Relaxed structures from a DFT study of Zr vacancy in Al3Zr (Pm-3m)

They can include metastable forms and reference structures, such as a clean host or a free molecule. Learned potentials proposed many of the starting structures, and made any amorphous part.

A periodic cell (Al81Zr26), relaxed in r2SCAN:
107
Lattice="12.259 0 0 0 12.259 0 0 0 12.259" pbc="T T T"
Zr 4.097 0.001 0
Zr 8.162 0.001 0
Al 1.984 1.985 0
Al 6.129 2.049 0
Al 10.275 1.985 0
Zr 0 4.098 0
Zr 4.086 4.087 0
Zr 8.173 4.087 0
Al 2.048 6.131 0
Al 6.129 6.131 0
Al 10.211 6.131 0
Zr 0 8.164 0
Zr 4.086 8.174 0
Zr 8.173 8.174 0
Al 6.129 10.212 0
Al 1.984 10.276 0
Al 10.275 10.276 0
Al 1.984 0.001 1.984
Al 6.129 0.001 2.048
Al 10.275 0.001 1.984
Al 0 1.985 1.984
Al 4.078 2.031 2.03
Al 8.181 2.031 2.03
Al 2.03 4.079 2.03
Al 6.129 4.082 2.042
Al 10.229 4.079 2.03
Al 0 6.131 2.048
Al 4.081 6.131 2.042
Al 8.178 6.131 2.042
Al 2.03 8.182 2.03
Al 6.129 8.179 2.042
Al 10.229 8.182 2.03
Al 4.078 10.23 2.03
Al 8.181 10.23 2.03
Al 0 10.276 1.984
Zr 0 0.001 4.097
Zr 4.086 0.001 4.086
Zr 8.173 0.001 4.086
Al 2.03 2.031 4.078
Al 6.129 2.043 4.081
Al 10.229 2.031 4.078
Zr 0 4.087 4.086
Zr 4.078 4.079 4.078
Zr 8.181 4.079 4.078
Al 2.042 6.131 4.081
Al 6.129 6.131 4.065
Al 10.217 6.131 4.081
Zr 0 8.174 4.086
Zr 4.078 8.182 4.078
Zr 8.181 8.182 4.078
Al 2.03 10.23 4.078
Al 6.129 10.218 4.081
Al 10.229 10.23 4.078
Al 2.048 0.001 6.13
Al 6.13 0.001 6.129
Al 10.211 0.001 6.13
Al 0 2.049 6.13
Al 4.081 2.043 6.129
Al 8.178 2.043 6.129
Al 2.042 4.082 6.13
Al 6.129 4.066 6.129
Al 10.217 4.082 6.129
Al 0 6.131 6.129
Al 4.065 6.131 6.129
Al 8.194 6.131 6.129
Al 2.042 8.18 6.129
Al 6.129 8.195 6.129
Al 10.217 8.18 6.129
Al 0 10.212 6.13
Al 4.081 10.218 6.129
Al 8.178 10.218 6.129
Zr 0 0.001 8.162
Zr 4.086 0.001 8.173
Zr 8.173 0.001 8.173
Al 2.03 2.031 8.181
Al 6.129 2.043 8.178
Al 10.229 2.031 8.181
Zr 0 4.087 8.173
Zr 4.078 4.079 8.181
Zr 8.181 4.079 8.181
Al 2.042 6.131 8.178
Al 6.129 6.131 8.194
Al 10.217 6.131 8.178
Zr 0 8.174 8.173
Zr 4.078 8.182 8.181
Zr 8.181 8.182 8.181
Al 2.03 10.23 8.181
Al 6.13 10.218 8.178
Al 10.229 10.23 8.181
Al 6.129 0.001 10.211
Al 4.078 2.031 10.229
Al 8.181 2.031 10.229
Al 2.03 4.079 10.229
Al 6.129 4.082 10.217
Al 10.229 4.08 10.229
Al 0 6.131 10.211
Al 4.081 6.131 10.217
Al 8.178 6.131 10.217
Al 2.03 8.182 10.229
Al 6.129 8.18 10.217
Al 10.229 8.182 10.229
Al 4.078 10.23 10.229
Al 8.181 10.23 10.229
Al 1.984 0.001 10.275
Al 10.275 0.001 10.275
Al 0 1.985 10.275
Al 0 10.276 10.275

A periodic cell (Al81Zr26), relaxed in r2SCAN:
107
Lattice="12.259 0 0 0 12.259 0 0 0 12.259" pbc="T T T"
Al 2.026 2.013 0.013
Al 10.234 2.013 0.013
Al 2.05 6.124 0
Al 6.13 6.127 -0.001
Al 10.209 6.124 0
Zr 0 8.139 0.005
Al 6.13 10.197 0
Al 1.977 10.288 0.001
Al 10.283 10.288 0.001
Al 0 0.259 0.258
Al 2.026 0.014 2.012
Al 10.234 0.014 2.012
Al 4.12 2.034 2.034
Al 8.139 2.034 2.034
Al 2.003 4.045 2.031
Al 10.256 4.045 2.031
Al 6.13 4.086 2.042
Al 0 6.097 2.048
Al 4.073 6.122 2.04
Al 8.186 6.122 2.04
Al 2.033 8.176 2.028
Al 6.13 8.168 2.04
Al 10.227 8.176 2.028
Al 4.074 10.224 2.029
Al 8.185 10.224 2.029
Al 0 10.279 1.988
Al 6.13 12.252 2.057
Al 2.003 2.032 4.045
Al 10.256 2.032 4.045
Al 6.13 2.043 4.085
Zr 0 4.103 4.102
Zr 4.077 4.076 4.075
Zr 8.182 4.076 4.075
Al 2.041 6.124 4.078
Al 6.13 6.124 4.067
Al 10.218 6.124 4.078
Zr 0 8.162 4.078
Zr 4.078 8.175 4.075
Zr 8.181 8.175 4.075
Al 2.032 10.219 4.078
Al 6.13 10.212 4.08
Al 10.227 10.219 4.078
Zr 0 12.237 4.114
Zr 4.092 12.257 4.09
Zr 8.168 12.257 4.09
Al 2.05 0 6.124
Al 6.13 -0.001 6.127
Al 10.209 0 6.124
Al 0 2.048 6.096
Al 4.073 2.041 6.121
Al 8.186 2.041 6.121
Al 2.041 4.079 6.123
Al 6.13 4.068 6.124
Al 10.218 4.079 6.123
Al 0 6.127 6.126
Al 4.073 6.128 6.127
Al 8.187 6.128 6.127
Al 2.042 8.174 6.127
Al 6.13 8.184 6.128
Al 10.218 8.174 6.127
Al 0 10.204 6.122
Al 4.08 10.211 6.128
Al 8.179 10.211 6.128
Zr 0 0.005 8.138
Al 2.033 2.029 8.176
Al 6.13 2.041 8.168
Al 10.227 2.029 8.176
Zr 0 4.078 8.162
Zr 4.078 4.076 8.174
Zr 8.181 4.076 8.174
Al 2.042 6.128 8.174
Al 6.13 6.128 8.184
Al 10.218 6.128 8.174
Zr 0 8.168 8.167
Zr 4.08 8.179 8.178
Zr 8.179 8.179 8.178
Al 2.027 10.228 8.183
Al 6.13 10.213 8.171
Al 10.232 10.228 8.183
Zr 4.088 12.256 8.164
Zr 8.171 12.256 8.164
Al 6.13 0.001 10.197
Al 4.074 2.03 10.224
Al 8.185 2.03 10.224
Al 2.032 4.078 10.219
Al 6.13 4.08 10.211
Al 10.227 4.078 10.219
Al 0 6.122 10.204
Al 4.08 6.129 10.21
Al 8.179 6.129 10.21
Al 2.027 8.184 10.227
Al 6.13 8.171 10.212
Al 10.232 8.184 10.227
Al 4.073 10.226 10.225
Al 8.186 10.226 10.225
Al 1.977 0.002 10.288
Al 10.283 0.002 10.288
Al 0 1.989 10.279
Al 0 10.298 10.297
Zr 0 4.115 12.236
Al 6.13 2.058 12.251
Zr 4.092 4.09 12.256
Zr 8.168 4.09 12.256
Zr 4.088 8.165 12.256
Zr 8.171 8.165 12.256
Zr 4.142 12.254 12.253
Zr 8.117 12.254 12.253

A periodic cell (Al81Zr26), relaxed in r2SCAN:
107
Lattice="12.259 0 0 0 12.259 0 0 0 12.259" pbc="T T T"
Al 1.998 1.973 0.031
Al 10.26 1.973 0.031
Al 6.129 2.066 0.007
Al 2.054 6.136 0.012
Al 6.129 6.126 0.011
Al 10.204 6.136 0.012
Zr 0 8.178 0.02
Zr 4.084 8.169 0.007
Zr 8.174 8.169 0.007
Al 2.021 10.275 0.001
Al 10.237 10.276 0.001
Al 0 12.222 0.019
Al 6.129 0.014 2.046
Al 4.099 2.031 2.043
Al 8.159 2.031 2.042
Al 2.01 4.016 2.046
Al 10.248 4.016 2.046
Al 6.129 4.083 2.042
Al 4.078 6.123 2.044
Al 8.181 6.123 2.043
Al 6.129 8.159 2.043
Al 4.087 10.232 2.046
Al 8.171 10.232 2.046
Al 2.109 12.241 2.035
Al 10.149 12.241 2.035
Zr 0 1.804 2.106
Al 0 6.148 2.051
Al 2.028 8.214 2.05
Al 10.23 8.214 2.05
Al -0.001 10.421 2.114
Al 2.053 1.991 4.074
Al 10.206 1.991 4.074
Al 6.129 2.063 4.077
Zr 4.103 4.095 4.092
Zr 8.155 4.095 4.092
Zr 0 4.152 4.125
Al 2.057 6.139 4.074
Al 6.129 6.132 4.083
Al 10.202 6.139 4.074
Zr 0 8.199 4.077
Zr 4.087 8.172 4.085
Zr 8.171 8.172 4.085
Al 6.129 10.192 4.092
Al 2.009 10.297 4.088
Al 10.249 10.298 4.088
Zr 4.159 12.24 4.115
Zr 8.099 12.24 4.115
Al 0 1.955 5.98
Al 2.011 -0.001 6.059
Al 10.248 -0.001 6.059
Al 4.076 2.034 6.119
Al 8.183 2.034 6.119
Al 2.044 4.073 6.113
Al 6.129 4.08 6.14
Al 10.214 4.073 6.113
Al 0 6.137 6.124
Al 4.079 6.133 6.137
Al 8.179 6.133 6.137
Al 2.032 8.198 6.114
Al 6.129 8.177 6.139
Al 10.226 8.198 6.114
Al 4.076 10.216 6.13
Al 8.182 10.216 6.13
Al 0 10.284 6.058
Al 6.129 0.002 6.153
Zr 0 0.016 8.133
Al 2.019 2.022 8.15
Al 10.239 2.022 8.15
Zr 0 4.08 8.149
Zr 4.087 0.001 8.172
Zr 8.171 0.001 8.172
Al 6.129 2.042 8.176
Zr 4.065 4.069 8.177
Zr 8.194 4.069 8.177
Al 2.038 6.131 8.168
Al 6.129 6.131 8.173
Al 10.22 6.131 8.168
Zr 0 8.171 8.158
Zr 4.067 8.185 8.173
Zr 8.191 8.185 8.173
Al 2.015 10.242 8.174
Al 6.129 10.208 8.171
Al 10.244 10.242 8.174
Al 4.069 2.033 10.228
Al 8.189 2.033 10.228
Al 2.034 4.069 10.223
Al 6.129 4.076 10.21
Al 10.224 4.069 10.223
Al 0 6.136 10.208
Al 4.072 6.133 10.21
Al 8.186 6.133 10.21
Al 2.026 8.201 10.228
Al 6.129 8.175 10.207
Al 10.232 8.201 10.228
Al 4.066 10.216 10.219
Al 8.192 10.216 10.219
Al 6.129 12.253 10.19
Al 2.001 0.007 10.273
Al 10.257 0.007 10.273
Al 0 2.011 10.26
Al 0 10.271 10.264
Zr 0 4.163 12.224
Al 6.129 10.186 12.25
Zr 4.172 12.243 12.236
Zr 8.086 12.243 12.236
Zr 4.094 4.094 12.254
Zr 8.164 4.094 12.254

A periodic cell (Al81Zr26), relaxed in r2SCAN:
107
Lattice="12.259 0 0 0 12.259 0 0 0 12.259" pbc="T T T"
Al 2.011 1.964 0.02
Al 10.248 1.964 0.02
Al 6.129 2.076 0.004
Al 2.055 6.149 0.014
Al 6.129 6.124 0.002
Al 10.204 6.149 0.014
Zr 0 8.21 0.003
Al 0 11.817 0.383
Al 6.129 0.02 2.042
Zr 0 1.813 2.042
Al 4.076 2.036 2.042
Al 8.182 2.036 2.042
Al 2.013 4.026 2.042
Al 10.246 4.026 2.042
Al 6.129 4.094 2.042
Al 4.071 6.129 2.042
Al 8.188 6.13 2.042
Al 0 6.188 2.042
Al 2.026 8.241 2.042
Al 6.129 8.156 2.042
Al 10.233 8.241 2.042
Al 4.13 10.228 2.042
Al 8.129 10.228 2.042
Al 2.132 12.233 2.042
Al 10.127 12.233 2.042
Al 0 11.814 3.699
Al 2.011 1.964 4.064
Al 10.248 1.964 4.064
Al 6.129 2.076 4.08
Zr 4.098 4.101 4.088
Zr 8.16 4.101 4.088
Zr 0 4.173 4.117
Al 2.055 6.149 4.07
Al 6.129 6.124 4.082
Al 10.204 6.149 4.07
Zr 0 8.21 4.081
Zr 4.101 8.166 4.086
Zr 8.158 8.166 4.086
Al 2.097 10.243 4.088
Al 6.129 10.19 4.099
Al 10.162 10.243 4.088
Zr 4.186 12.255 4.114
Zr 8.073 12.255 4.114
Al 2 0.009 6.047
Al 10.259 0.009 6.047
Al 0 1.972 6.004
Al 4.065 2.041 6.117
Al 8.193 2.041 6.117
Al 2.034 4.074 6.113
Al 6.129 4.085 6.139
Al 10.225 4.074 6.113
Al 4.074 6.134 6.138
Al 8.184 6.134 6.138
Al 0 6.153 6.127
Al 2.033 8.205 6.119
Al 6.129 8.177 6.144
Al 10.226 8.205 6.119
Al 4.074 10.226 6.133
Al 8.185 10.226 6.133
Al 0 10.288 6.067
Al 6.129 0.008 6.159
Zr 0 0.027 8.171
Zr 4.088 0.014 8.171
Zr 8.171 0.014 8.171
Al 2.013 2.028 8.171
Al 10.246 2.028 8.171
Al 6.129 2.051 8.171
Zr 0 4.098 8.171
Zr 4.061 4.075 8.171
Zr 8.197 4.075 8.171
Al 2.037 6.138 8.171
Al 6.129 6.131 8.171
Al 10.221 6.138 8.171
Zr 0 8.186 8.171
Zr 4.069 8.192 8.171
Zr 8.19 8.192 8.171
Al 6.129 10.219 8.171
Al 2.018 10.257 8.171
Al 10.241 10.257 8.171
Al 6.129 0.008 10.184
Al 4.065 2.041 10.226
Al 8.193 2.041 10.226
Al 2.034 4.074 10.23
Al 6.129 4.085 10.204
Al 10.225 4.074 10.23
Al 4.074 6.134 10.205
Al 8.184 6.134 10.205
Al 0 6.153 10.216
Al 2.033 8.205 10.224
Al 6.129 8.177 10.199
Al 10.226 8.205 10.224
Al 4.074 10.226 10.211
Al 8.185 10.226 10.211
Al 2 0.009 10.296
Al 10.259 0.009 10.295
Al 0 1.972 10.339
Al 0 10.288 10.276
Zr 0 4.173 12.226
Al 6.129 10.19 12.244
Zr 4.186 12.255 12.229
Zr 8.073 12.255 12.229
Zr 4.098 4.101 12.255
Zr 8.16 4.101 12.255
Zr 4.101 8.166 12.257
Zr 8.158 8.166 12.257
Al 2.096 10.243 12.255
Al 10.162 10.243 12.255
